Relaxed crystal structures

GeV4Te8 (F-43m), relaxed in r2SCAN:
{"group": "F-43m", "cell": {"a": 11.2}, "sites": [["Ge", "4a", 0, 0, 0], ["V", "16e", 0.3917, 0.3917, 0.3917], ["Te", "16e", 0.1387, 0.1387, 0.1387], ["Te", "16e", 0.629, 0.629, 0.629]]}
